Relaxed surfaces of Na2Zr7N10 (C2/m)

Miller indices refer to the conventional cell with roughly a = 13.9 Å, b = 3.3 Å, c = 11.2 Å, beta = 98.0°. A slab's termination, or an adsorbate's site, needn't be the most stable one. Unless it was free, the lattice is the bulk crystal's, which may come from another functional.

A (100) slab (20 N, 4 Na and 14 Zr atoms), relaxed in r2SCAN with the first 15 atoms held:
38
Lattice="3.3079 0 0 0 11.1623 0 0 0 29.0905" pbc="T T F"
N 0 2.481 12.181
N 1.654 7.635 12.283
Zr 1.654 0.579 13.028
Zr 0 6.401 12.984
N 0 10.542 13.383
N 1.654 4.832 13.569
Zr 0 3.124 14.326
Na 1.654 9.002 14.433
N 1.654 1.985 14.658
N 0 6.918 15.099
Zr 1.654 5.581 15.698
N 0 4.244 16.297
N 1.654 9.178 16.739
Na 1.654 2.16 16.964
Zr 0 8.038 17.071
Na 0 7.317 7.498
N 1.654 5.802 8.294
Zr 0 4.476 8.912
N 1.654 3.176 9.486
N 0 8.17 9.725
Na 0 1.267 9.969
Zr 1.654 6.995 10.107
N 0 5.288 10.88
N 1.654 10.762 11.032
Zr 0 9.553 11.402
Zr 1.654 3.684 11.509
N 1.654 6.304 17.83
N 0 0.571 18.197
Zr 0 4.663 18.411
Zr 1.654 10.524 18.552
N 1.654 3.511 19.152
N 0 8.559 19.207
Zr 1.654 7.24 19.72
Zr 0 1.47 20.202
N 0 5.84 20.37
N 1.654 0.331 20.462
Zr 1.654 4.202 21.155
N 0 3.141 21.638

A (30-1) slab (50 N, 10 Na and 35 Zr atoms), relaxed in r2SCAN with the first 19 atoms held:
95
Lattice="3.3079 0 0 0 34.3207 0 0 0 24.4677" pbc="T T F"
Na 0 13.52 12.01
N 1.654 2.236 12.084
N 1.654 22.634 12.12
Zr 0 27.369 12.131
Zr 0 3.412 12.24
N 1.654 5.281 12.238
N 1.654 8.364 12.194
Zr 0 10.447 12.188
N 1.654 15.695 12.242
Zr 0 17.16 12.234
N 1.654 18.625 12.226
N 1.654 29.04 12.23
Zr 0 30.909 12.227
Zr 0 6.952 12.337
N 1.654 11.687 12.348
Zr 0 23.874 12.28
N 1.654 25.956 12.274
N 1.654 32.085 12.384
Na 0 20.801 12.458
Na 0 3.478 7.412
N 1.654 12.674 7.369
N 1.654 26.721 7.351
N 1.654 1.451 7.729
Na 0 10.541 7.702
Zr 0 13.751 7.72
Zr 0 27.76 7.676
Zr 0 0.139 7.838
N 1.654 5.441 7.828
Zr 0 6.933 7.811
N 1.654 15.813 7.809
Zr 0 20.587 7.805
N 1.654 21.743 7.836
N 1.654 32.685 7.814
N 1.654 8.314 7.85
Zr 0 17.236 7.911
N 1.654 18.771 7.865
N 1.654 29.653 7.852
Zr 0 31.199 8.024
Na 1.654 25.667 9.555
N 0 0.503 9.837
Zr 1.654 5.119 9.839
N 0 14.218 9.79
Zr 1.654 1.806 9.942
Zr 1.654 8.699 9.926
N 0 20.428 9.937
Zr 1.654 22.549 9.894
N 0 27.78 9.912
N 0 3.635 9.996
N 0 6.777 9.974
Zr 1.654 15.382 9.997
N 0 17.298 9.998
N 0 23.753 10.025
Zr 1.654 29.234 9.981
N 0 30.752 10.036
N 0 9.905 10.135
Zr 1.654 19.048 10.126
Na 1.654 33.035 10.348
Na 1.654 1.285 14.12
Zr 1.654 15.272 14.342
N 0 24.416 14.332
N 0 3.569 14.432
N 0 10.568 14.443
Zr 1.654 5.087 14.487
N 0 13.893 14.53
N 0 17.023 14.469
Zr 1.654 18.939 14.471
Zr 1.654 25.621 14.541
N 0 27.543 14.493
N 0 30.686 14.471
Zr 1.654 32.514 14.525
N 0 6.541 14.556
Zr 1.654 11.772 14.574
Zr 1.654 29.202 14.628
N 0 33.818 14.631
N 0 20.102 14.678
Na 1.654 8.654 14.913
Zr 0 3.122 16.444
N 1.654 4.668 16.615
N 1.654 12.578 16.631
N 1.654 15.549 16.602
Zr 0 17.085 16.556
N 1.654 26.007 16.618
N 1.654 28.88 16.639
Zr 0 34.181 16.629
N 1.654 1.636 16.654
Zr 0 13.734 16.662
N 1.654 18.508 16.658
Zr 0 20.57 16.748
Zr 0 27.388 16.657
N 1.654 32.87 16.739
Zr 0 6.56 16.792
Na 0 23.78 16.766
N 1.654 7.599 17.117
N 1.654 21.647 17.099
Na 0 30.843 17.056

A (40-1) slab (30 N, 6 Na and 21 Zr atoms), relaxed in r2SCAN with the first 19 atoms held:
57
Lattice="3.3079 0 0 1.654 22.3797 0 0 0 24.699" pbc="T T F"
Zr 3.308 20.137 10.958
N 1.654 21.324 10.995
N 1.654 18.279 11.149
Zr 3.308 16.606 11.218
N 1.654 15.215 11.503
N 1.654 11.894 11.685
Zr 3.308 13.144 11.719
N 1.654 7.916 12.194
Na 3.308 10.104 12.206
Zr 3.308 6.46 12.349
Na 3.308 2.815 12.493
N 1.654 5.003 12.505
N 1.654 1.026 13.014
Zr 1.654 22.156 12.98
N 3.308 20.084 13.196
Zr 1.654 18.693 13.481
N 3.308 17.021 13.55
N 3.308 13.976 13.704
Zr 1.654 15.162 13.741
N 1.654 10.596 7.498
Zr 3.308 9.433 7.604
N 1.654 7.636 7.84
N 1.654 1.503 7.962
Zr 3.308 6.106 8.041
N 1.654 4.685 8.083
Zr 3.308 2.602 8.204
Na 1.654 21.731 8.537
N 3.308 19.581 8.883
Na 1.654 14.844 8.982
Zr 1.654 18.204 8.993
N 3.308 16.733 9.147
Zr 1.654 11.612 9.472
N 3.308 12.822 9.473
N 3.308 9.487 9.731
N 3.308 6.379 10.111
Zr 1.654 8.132 10.064
N 3.308 3.29 10.215
Zr 1.654 4.466 10.299
Zr 1.654 8.453 14.4
N 3.308 9.63 14.484
Zr 1.654 4.788 14.635
N 3.308 6.541 14.588
N 3.308 3.433 14.968
N 3.308 0.098 15.226
Zr 1.654 1.308 15.227
N 1.654 18.566 15.552
Zr 3.308 17.095 15.706
Na 3.308 20.455 15.717
N 1.654 15.718 15.816
Na 3.308 13.568 16.162
Zr 3.308 10.318 16.495
N 1.654 8.235 16.616
Zr 3.308 6.814 16.658
N 1.654 11.417 16.737
N 1.654 5.283 16.859
Zr 3.308 3.487 17.095
N 1.654 2.324 17.201

A (20-1) slab (20 N, 4 Na and 14 Zr atoms), relaxed in r2SCAN:
38
Lattice="3.3079 0 0 1.654 12.264 0 0 0 27.093" pbc="T T F"
N 3.308 5.765 7.39
Zr 1.654 6.734 7.883
N 3.308 8.556 8.454
Zr 1.654 10.016 8.901
N 3.308 11.494 8.904
Na 3.308 4.089 8.954
Zr 3.308 0.927 9.161
N 1.654 2.238 9.255
N 1.654 6.375 10.123
Zr 3.308 7.757 10.436
N 1.654 9.25 10.837
N 3.308 1 11.189
Zr 1.654 2.278 11.449
Na 3.308 11.413 11.584
N 3.308 4.091 11.908
Zr 1.654 5.535 12.115
N 3.308 7.109 12.631
Zr 1.654 8.94 13.017
N 3.308 10.044 13.486
N 1.654 2.22 13.607
Zr 3.308 3.324 14.076
N 1.654 5.155 14.462
Zr 3.308 6.729 14.978
N 1.654 8.173 15.185
Na 1.654 0.851 15.509
Zr 3.308 9.986 15.644
N 1.654 11.264 15.904
N 3.308 3.014 16.256
Zr 1.654 4.507 16.657
N 3.308 5.889 16.97
N 3.308 10.026 17.838
Zr 1.654 11.337 17.932
Na 1.654 8.175 18.139
N 1.654 0.77 18.189
Zr 3.308 2.248 18.192
N 1.654 3.708 18.639
Zr 3.308 5.53 19.21
N 1.654 6.499 19.703
